Relaxed crystal structures

NaScTe2 (R-3m), relaxed in r2SCAN+rVV10:
{"group": "R-3m", "cell": {"a": 4.213, "c": 22.199}, "sites": [["Na", "3a", 0, 0, 0], ["Sc", "3b", 0, 0, 0.5], ["Te", "6c", 0, 0, 0.241]]}

LiScTe2 (R-3m), relaxed in r2SCAN+rVV10:
{"group": "R-3m", "cell": {"a": 4.145, "c": 20.776}, "sites": [["Li", "3a", 0, 0, 0], ["Sc", "3b", 0, 0, 0.5], ["Te", "6c", 0, 0, 0.2479]]}

Na2HfTe3 (C2/m), relaxed in r2SCAN+rVV10:
{"group": "C2/m", "cell": {"a": 7.417, "b": 12.875, "c": 7.749, "beta": 108.75}, "sites": [["Hf", "4g", 0, 0.1696, 0], ["Na", "2b", 0, 0.5, 0], ["Na", "2c", 0, 0, 0.5], ["Na", "4h", 0, 0.3452, 0.5], ["Te", "4i", 0.2157, 0, 0.2223], ["Te", "8j", 0.2566, 0.3202, 0.2278]]}

ZnBeTe2 (Pna21), relaxed in r2SCAN+rVV10:
{"group": "Pna2_1", "cell": {"a": 7.127, "b": 8.268, "c": 6.81}, "sites": [["Be", "4a", 0.0787, 0.1257, 0], ["Zn", "4a", 0.0863, 0.6242, 0.0018], ["Te", "4a", 0.071, 0.1131, 0.3603], ["Te", "4a", 0.0954, 0.6367, 0.3876]]}
